Relaxed structures: bilayer Nb3Cl8

The layers stand free in vacuum.

One layer alone (8 Cl and 3 Nb atoms), relaxed in r2SCAN+rVV10:
11
Lattice="6.7381 0 0 -3.369 5.8353 0 0 0 25.92" pbc="T T F"
Cl 0 1.962 14.437
Cl -1.67 4.854 14.437
Cl 1.67 4.854 14.437
Cl 3.369 1.945 14.732
Nb -1.395 3.085 16.082
Nb 1.395 3.085 16.082
Nb 0 5.502 16.082
Cl 1.668 0.963 17.434
Cl 5.07 0.963 17.434
Cl 3.369 3.91 17.434
Cl 0 3.89 17.923
